Relaxed point defects in Zn2V2O7 (C2/m)

Each is one defect in a periodic cell, named by the atoms that it adds and removes. Nearby atoms may have rearranged, and its site needn't be the most stable one. Unless it was free, the lattice is the bulk crystal's, which may come from another functional.

One interstitial H atom (HO42V12Zn12, charge +1), loosely relaxed in r2SCAN:
67
Lattice="-1.3039 8.4356 4.8058 -1.3039 -8.4356 4.8058 8.56 -4.2178 4.7708" pbc="T T T"
V 1.092 -0.094 2.018
O -0.587 0.079 2.569
O 1.11 2.815 3.542
O 4.286 -1.402 3.626
O 1.852 -0.207 3.556
O 0.676 -5.723 3.794
O 0.735 -2.905 3.822
Zn -1.221 -5.74 4.724
Zn -1.181 -2.632 4.683
Zn 2.011 1.551 4.836
Zn 5.175 -2.686 4.856
Zn 1.88 -1.646 4.966
O -0.015 1.43 5.642
O 3.306 -2.758 5.725
O 6.426 -1.456 5.749
O 2.927 -5.578 5.844
O -0.005 -1.406 5.79
O 3.216 2.79 5.818
O -0.31 6.974 5.914
O 1.885 -8.473 6.075
O -0.161 -6.848 6.067
O 5.478 -4.343 6.118
O -1.293 -4.125 6.097
O 2.313 0.031 6.183
O -0.965 4.141 6.162
V -0.313 0.05 6.64
V 2.878 -4.141 6.697
V 6.416 -0.043 6.673
V 3.12 4.218 6.744
O 4.486 -8.213 6.843
H -0.144 -6.304 6.937
O 1.191 -3.8 7.024
O 4.785 -0.089 7.442
O 1.493 4.086 7.462
V 2.893 -8.42 7.568
V 6.264 -4.247 7.664
V -0.441 -4.072 7.671
V 3.089 0.012 7.725
V -0.224 4.129 7.707
O 6.904 -8.426 8.226
O 3.648 -4.275 8.24
O 0.437 0.055 8.205
O 7.309 -0.104 8.258
O 4.033 4.264 8.28
O 6.156 2.741 8.459
O 6.286 -11.306 8.587
O 2.651 -7.063 8.565
O 6.069 -5.637 8.618
O 5.923 -2.814 8.556
O 2.734 -1.418 8.634
O -0.565 -2.727 8.709
O 2.825 1.425 8.678
Zn 4.052 -2.655 9.493
Zn 0.82 -1.534 9.466
Zn 0.762 1.554 9.505
Zn 4.183 2.634 9.507
Zn 3.839 -5.793 9.58
Zn 7.244 1.472 9.576
Zn 7.102 -1.611 9.652
O 5.368 1.418 10.547
O 4.959 -7.071 10.575
O 1.736 -2.818 10.637
O 5.201 -1.395 10.598
O 4.014 -4.143 10.868
V 4.909 0.046 11.463
O 6.548 -4.215 11.687
V 4.901 -4.224 12.408

One interstitial H atom (HO42V12Zn12, charge -1, atomic moments summing to 1.9 μB), loosely relaxed in r2SCAN:
67
Lattice="-1.3039 8.4356 4.8058 -1.3039 -8.4356 4.8058 8.56 -4.2178 4.7708" pbc="T T T"
V 1.12 0.013 1.959
O -0.522 0.056 2.724
V 1.135 -4.216 2.914
O 2.033 -0.09 3.512
O 4.306 -1.477 3.579
O 1.202 2.845 3.736
O 0.724 -5.64 3.807
O 0.729 -2.822 3.826
Zn -1.122 -5.715 4.697
Zn 5.104 -2.771 4.823
Zn -1.274 -2.623 4.764
Zn 5.125 -5.803 4.878
Zn 1.822 -1.572 4.931
Zn 2.011 1.482 4.885
O 3.229 -2.783 5.706
O 0 1.474 5.691
O 3.115 -5.607 5.8
O 6.199 -1.534 5.809
O -0.123 -1.369 5.774
O 3.184 2.733 5.838
O -0.295 7.067 5.83
O -0.167 -6.97 5.914
O 1.948 -8.448 6.058
O -1.408 -4.239 6.084
O 5.535 -4.295 6.174
O 2.344 -0.046 6.172
O -0.948 4.235 6.178
V 2.784 -4.163 6.658
V 6.491 -0.162 6.683
V -0.433 0.09 6.65
V 3.171 4.2 6.69
O 4.47 -8.279 6.818
O 1.08 -3.994 6.802
O 1.534 4.153 7.547
V 2.849 -8.449 7.612
O 4.797 0.027 7.559
V -0.513 -4.215 7.715
V 6.321 -4.234 7.703
V 3.119 0.009 7.73
O 6.89 -8.341 8.212
O 3.497 -4.208 8.226
O 0.316 0.035 8.218
O 7.39 -0.216 8.309
O 6.359 2.691 8.3
O 4.071 4.159 8.312
O 2.879 -7.091 8.623
O 5.957 -5.634 8.613
O -0.508 -2.785 8.624
O 5.909 -2.835 8.608
O 2.685 1.413 8.634
O 6.214 -11.172 8.68
O 2.735 -1.412 8.656
Zn 0.774 -1.52 9.443
Zn 4.034 -2.634 9.513
Zn 0.715 1.549 9.515
Zn 3.936 -5.705 9.551
Zn 7.239 1.503 9.585
Zn 7.103 -1.607 9.734
O 5.267 1.476 10.489
O 1.628 -2.849 10.581
O 5.224 -1.353 10.602
O 5.04 -6.841 10.775
O 3.898 -4.074 10.902
V 4.881 0.096 11.448
O 6.454 -3.996 11.624
H 5.018 -6.355 11.667
V 4.801 -4.128 12.525

One interstitial H atom (HO42V12Zn12, atomic moments summing to 0.9 μB), loosely relaxed in r2SCAN:
67
Lattice="-1.3039 8.4356 4.8058 -1.3039 -8.4356 4.8058 8.56 -4.2178 4.7708" pbc="T T T"
V 1.118 0.011 1.955
O -0.523 0.045 2.717
V 1.125 -4.222 2.916
O 2.032 -0.094 3.507
O 4.309 -1.489 3.575
O 1.183 2.854 3.75
O 0.72 -5.647 3.803
O 0.727 -2.831 3.826
Zn -1.12 -5.712 4.714
Zn -1.27 -2.639 4.753
Zn 5.106 -5.81 4.914
Zn 5.079 -2.767 4.853
Zn 1.823 -1.564 4.928
Zn 2.024 1.491 4.87
O 3.218 -2.778 5.714
O -0.003 1.466 5.695
O 3.114 -5.6 5.808
O 6.226 -1.534 5.794
O -0.124 -1.364 5.775
O 3.202 2.765 5.844
O -0.296 7.067 5.822
O -0.167 -6.972 5.91
O 1.959 -8.458 6.047
O -1.412 -4.233 6.091
O 5.538 -4.292 6.176
O 2.328 -0.026 6.17
O -0.938 4.227 6.184
V -0.423 0.087 6.649
V 2.781 -4.16 6.669
V 6.477 -0.163 6.69
V 3.158 4.196 6.731
O 4.475 -8.279 6.828
O 1.075 -3.997 6.809
O 4.794 0.021 7.54
O 1.539 4.141 7.534
V 2.845 -8.458 7.613
V -0.51 -4.205 7.713
V 6.326 -4.236 7.703
V 3.112 0.021 7.724
O 6.892 -8.369 8.211
O 3.496 -4.204 8.238
O 0.294 0.032 8.21
O 7.364 -0.191 8.316
O 6.354 2.759 8.303
O 4.084 4.163 8.321
O 2.865 -7.099 8.627
O 5.96 -5.642 8.615
O -0.506 -2.786 8.64
O 5.916 -2.836 8.609
O 2.678 1.424 8.632
O 6.237 -11.239 8.675
O 2.715 -1.399 8.655
Zn 3.961 -5.729 9.508
Zn 4.046 -2.607 9.469
Zn 0.782 -1.529 9.461
Zn 0.722 1.549 9.522
Zn 7.225 1.51 9.603
Zn 7.099 -1.602 9.728
O 5.277 1.471 10.477
O 1.667 -2.874 10.598
O 5.223 -1.359 10.603
O 5.03 -6.843 10.783
O 3.939 -4.068 10.889
V 4.88 0.091 11.447
O 6.435 -3.989 11.617
H 5.006 -6.346 11.671
V 4.815 -4.12 12.458

One O vacancy (O41V12Zn12, charge +2), loosely relaxed in r2SCAN:
65
Lattice="-1.3039 8.4356 4.8058 -1.3039 -8.4356 4.8058 8.56 -4.2178 4.7708" pbc="T T T"
O 0.76 -1.395 1.239
V 1.424 0.002 1.847
V 0.801 -4.328 2.948
O 1.566 0.005 3.572
O 4.063 -1.37 3.797
O 0.752 -5.741 3.904
O 0.779 -2.914 3.888
O 0.789 2.92 3.875
Zn 5.316 -2.643 4.733
Zn -1.16 -2.641 4.768
Zn 1.935 -1.572 4.84
Zn -1.188 2.654 4.758
Zn 1.838 1.554 4.868
O 6.474 -1.302 5.686
O 3.194 -2.841 5.771
O 3.128 2.796 5.771
O 3.125 -5.594 5.863
O 0.034 -1.417 5.882
O -0.007 1.417 5.86
O -0.585 -7.067 6.02
O 5.69 -4.221 6.002
O 1.937 -8.426 6.133
O 2.34 0.004 6.13
O -1.187 -4.122 6.152
O -1.298 4.115 6.159
V 6.45 0.11 6.628
V 2.837 4.211 6.723
V 2.922 -4.184 6.752
V -0.273 0 6.763
O 4.651 -8.569 7.042
O 1.154 4.139 7.11
O -1.956 0.004 7.208
O 1.303 -4.081 7.333
O 4.794 0.079 7.271
V 3.033 -8.463 7.626
V 5.834 -4.219 7.727
V 3.11 0.008 7.657
V -0.458 -4.09 7.769
O 7.143 -8.534 8.223
O 4.016 -4.215 8.246
O 7.25 0.102 8.219
O 3.609 4.216 8.249
O 6.513 -2.831 8.335
O 0.559 0.024 8.289
O 6.525 -5.595 8.357
O 5.913 -11.232 8.495
O 2.835 -7.053 8.517
O 2.805 -1.451 8.535
O 5.961 2.806 8.522
O 2.823 1.424 8.61
O -0.563 -2.67 8.717
Zn 0.891 -1.578 9.413
Zn 0.947 1.636 9.404
Zn 4.113 2.665 9.512
Zn 7.109 -10.012 9.613
Zn 7.143 1.566 9.619
Zn 3.702 -5.852 9.786
Zn 3.748 -2.64 9.773
O 5.201 -6.911 10.481
O 5.207 -1.547 10.459
O 5.167 1.299 10.501
O 1.836 -2.765 10.65
O 4.089 -4.24 10.897
V 5.108 -0.128 11.41
V 4.921 -4.214 12.422

One O vacancy (O41V12Zn12), loosely relaxed in r2SCAN:
65
Lattice="-1.3039 8.4356 4.8058 -1.3039 -8.4356 4.8058 8.56 -4.2178 4.7708" pbc="T T T"
O 0.619 -1.444 1.178
V 0.614 0.001 2.044
V 0.813 -4.345 2.939
O 1.41 -0.013 3.589
O 3.922 -1.401 3.721
O 1.023 -5.735 3.849
O 0.888 -2.956 3.939
O 0.859 2.952 3.864
Zn -0.982 -2.652 4.772
Zn 5.184 -2.66 4.778
Zn 2.07 -1.555 4.79
Zn 1.951 1.523 4.785
Zn -1.03 2.69 4.759
O 6.365 -1.263 5.639
O 3.333 -2.812 5.846
O 3.118 2.816 5.791
O 3.346 -5.596 5.874
O 0.12 -1.402 5.914
O 0.09 1.414 5.873
O -0.694 -7.002 5.954
O 5.843 -4.201 5.985
O 2.209 -8.411 6.072
O -1.342 -4.034 6.137
O 2.502 -0.001 6.085
O -1.378 4.039 6.152
V 6.439 0.127 6.637
V 2.797 4.238 6.709
V 2.94 -4.2 6.757
V -0.255 0.013 6.771
O 1.078 4.27 6.901
O 1.215 -4.171 7.024
O -1.951 0.009 7.219
O 4.738 -8.471 7.359
V 6.627 -4.222 7.535
O 4.869 -0.05 7.477
V 3.013 -8.447 7.62
V -0.444 -4.069 7.721
V 3.149 -0.02 7.669
O 7.294 -8.621 8.245
O 7.326 0.177 8.229
O 3.75 -4.24 8.302
O 0.586 0.037 8.263
O 3.448 4.218 8.29
O 6.631 -5.658 8.426
O 6.635 -2.778 8.405
O 5.821 -11.247 8.462
O 2.601 -7.051 8.503
O 2.751 -1.461 8.52
O 5.866 2.808 8.505
O 2.837 1.404 8.591
O -0.37 -2.678 8.662
Zn 0.894 -1.494 9.534
Zn 6.928 -10.003 9.608
Zn 3.639 -5.778 9.626
Zn 3.757 -2.725 9.648
Zn 6.985 1.531 9.62
Zn 1.019 1.562 9.551
Zn 4.008 2.699 9.59
O 4.929 -6.92 10.531
O 5.009 -1.534 10.524
O 5.096 1.269 10.514
O 1.901 -2.761 10.658
O 4.083 -4.256 10.913
V 5.093 -0.144 11.464
V 4.907 -4.224 12.415

One O vacancy (O41V12Zn12, charge +2), loosely relaxed in HSE06:
65
Lattice="-1.3039 8.4356 4.8058 -1.3039 -8.4356 4.8058 8.56 -4.2178 4.7708" pbc="T T T"
O 0.769 -1.376 1.245
V 1.426 0.004 1.849
V 0.809 -4.317 2.939
O 1.554 0.009 3.562
O 4.066 -1.354 3.787
O 0.758 -5.713 3.885
O 0.781 -2.924 3.876
O 0.79 2.933 3.862
Zn 5.318 -2.649 4.732
Zn -1.165 -2.638 4.765
Zn 1.933 -1.566 4.841
Zn -1.196 2.651 4.757
Zn 1.839 1.556 4.871
O 6.472 -1.293 5.699
O 3.192 -2.858 5.782
O 3.129 2.812 5.778
O 3.115 -5.571 5.875
O 0.025 -1.395 5.887
O -0.013 1.402 5.867
O -0.567 -7.079 6.026
O 5.702 -4.225 6.012
O 1.937 -8.43 6.147
O 2.358 0.006 6.149
O -1.172 -4.123 6.161
O -1.291 4.118 6.169
V 6.441 0.099 6.638
V 2.826 4.211 6.719
V 2.914 -4.179 6.758
V -0.284 0.003 6.764
O 4.649 -8.566 7.042
O 1.155 4.146 7.108
O -1.956 0.004 7.208
O 1.306 -4.083 7.334
O 4.793 0.072 7.273
V 3.042 -8.467 7.62
V 5.831 -4.223 7.724
V 3.12 0.008 7.662
V -0.451 -4.098 7.763
O 7.128 -8.534 8.215
O 4.015 -4.211 8.231
O 7.243 0.098 8.208
O 3.591 4.214 8.23
O 6.501 -2.849 8.329
O 0.538 0.027 8.278
O 6.508 -5.582 8.351
O 5.922 -11.254 8.49
O 2.843 -7.077 8.506
O 2.811 -1.432 8.533
O 5.966 2.82 8.514
O 2.821 1.408 8.603
O -0.558 -2.694 8.699
Zn 0.887 -1.579 9.407
Zn 0.941 1.639 9.406
Zn 4.113 2.664 9.51
Zn 7.113 -10.014 9.615
Zn 7.151 1.568 9.62
Zn 3.707 -5.855 9.784
Zn 3.754 -2.637 9.778
O 5.195 -6.939 10.499
O 5.204 -1.521 10.479
O 5.165 1.286 10.513
O 1.832 -2.784 10.652
O 4.11 -4.243 10.907
V 5.102 -0.119 11.417
V 4.931 -4.217 12.422

One O vacancy (O41V12Zn12), loosely relaxed in HSE06:
65
Lattice="-1.3039 8.4356 4.8058 -1.3039 -8.4356 4.8058 8.56 -4.2178 4.7708" pbc="T T T"
O 0.627 -1.424 1.182
V 0.614 0.001 2.049
V 0.813 -4.336 2.93
O 1.403 -0.011 3.581
O 3.93 -1.383 3.716
O 1.02 -5.711 3.826
O 0.883 -2.964 3.921
O 0.862 2.965 3.852
Zn 5.188 -2.664 4.779
Zn -0.992 -2.648 4.765
Zn 2.067 -1.551 4.79
Zn 1.953 1.521 4.789
Zn -1.037 2.687 4.752
O 6.37 -1.254 5.656
O 3.119 2.833 5.8
O 3.335 -5.58 5.877
O 3.326 -2.83 5.853
O 0.109 -1.384 5.917
O 0.082 1.397 5.878
O -0.688 -7.021 5.965
O 5.85 -4.205 5.992
O 2.231 -8.413 6.087
O -1.333 -4.033 6.144
O 2.519 -0.001 6.105
O -1.375 4.037 6.16
V 6.44 0.117 6.646
V 2.784 4.238 6.704
V 2.928 -4.201 6.754
V -0.266 0.012 6.771
O 1.074 4.271 6.901
O 1.213 -4.177 7.02
O -1.952 0.008 7.218
O 4.74 -8.465 7.364
V 6.63 -4.221 7.528
O 4.872 -0.051 7.476
V 3.025 -8.446 7.623
V -0.439 -4.079 7.711
V 3.162 -0.02 7.674
O 7.285 -8.621 8.237
O 7.323 0.179 8.222
O 3.727 -4.239 8.288
O 0.56 0.035 8.255
O 3.432 4.219 8.27
O 6.626 -5.638 8.414
O 6.627 -2.798 8.399
O 5.832 -11.264 8.459
O 2.613 -7.068 8.501
O 2.754 -1.44 8.519
O 5.873 2.825 8.5
O -0.359 -2.705 8.64
O 2.836 1.387 8.581
Zn 0.89 -1.497 9.535
Zn 1.008 1.561 9.549
Zn 6.939 -10.005 9.615
Zn 3.647 -5.778 9.631
Zn 3.761 -2.723 9.649
Zn 6.991 1.533 9.626
Zn 4.004 2.7 9.585
O 5 -1.507 10.547
O 5.093 1.257 10.526
O 4.932 -6.945 10.553
O 1.897 -2.782 10.662
O 4.108 -4.254 10.923
V 5.087 -0.134 11.474
V 4.917 -4.225 12.415

One O vacancy (O41V12Zn12, charge +1, atomic moments summing to 0.9 μB), loosely relaxed in HSE06:
65
Lattice="-1.3039 8.4356 4.8058 -1.3039 -8.4356 4.8058 8.56 -4.2178 4.7708" pbc="T T T"
O 0.741 -1.363 1.21
V 1.435 -0.005 1.819
V 0.835 -4.312 2.886
O 1.527 -0.001 3.534
O 0.788 -5.713 3.806
O 0.759 -2.917 3.826
O 4.097 -1.367 3.794
O 0.852 2.939 3.83
Zn -1.098 2.669 4.698
Zn -1.128 -2.67 4.755
Zn 5.288 -2.681 4.816
Zn 1.879 -1.549 4.823
Zn 1.913 1.562 4.825
O 3.076 -2.858 5.701
O 6.49 -1.314 5.72
O 3.156 2.829 5.772
O 2.969 -5.659 5.899
O 0.034 -1.381 5.885
O 0.034 1.405 5.858
O -0.498 -7.063 5.98
O 5.218 -4.247 6.073
O 2.392 0.02 6.12
O -1.296 4.098 6.137
O 1.934 -8.494 6.153
O -1.117 -4.111 6.167
V 3.068 -4.204 6.681
V 6.442 0.084 6.672
V 2.865 4.231 6.703
V -0.289 0.02 6.751
O 4.635 -8.473 7.09
O 1.174 4.193 7.065
O -1.956 0.025 7.21
O 4.793 0.015 7.321
O 1.419 -4.059 7.37
V 3.029 -8.469 7.641
V -0.29 -4.085 7.726
V 3.122 0.024 7.652
V 5.87 -4.237 7.852
O 7.133 -8.579 8.217
O 7.245 0.127 8.213
O 3.61 4.223 8.213
O 3.964 -4.229 8.3
O 0.546 0.026 8.261
O 6.456 -5.71 8.408
O 6.473 -2.76 8.387
O 5.913 -11.267 8.538
O 2.755 -7.093 8.542
O 2.801 -1.413 8.523
O 5.955 2.837 8.547
O 2.837 1.434 8.589
O -0.508 -2.703 8.683
Zn 0.939 1.634 9.337
Zn 0.919 -1.586 9.392
Zn 7.084 -10.006 9.64
Zn 7.136 1.559 9.605
Zn 4.098 2.696 9.571
Zn 3.736 -5.818 9.716
Zn 3.788 -2.673 9.698
O 5.106 -1.514 10.55
O 5.171 1.291 10.504
O 5.117 -6.953 10.564
O 1.877 -2.764 10.646
O 4.11 -4.236 10.937
V 5.088 -0.105 11.438
V 4.926 -4.209 12.442
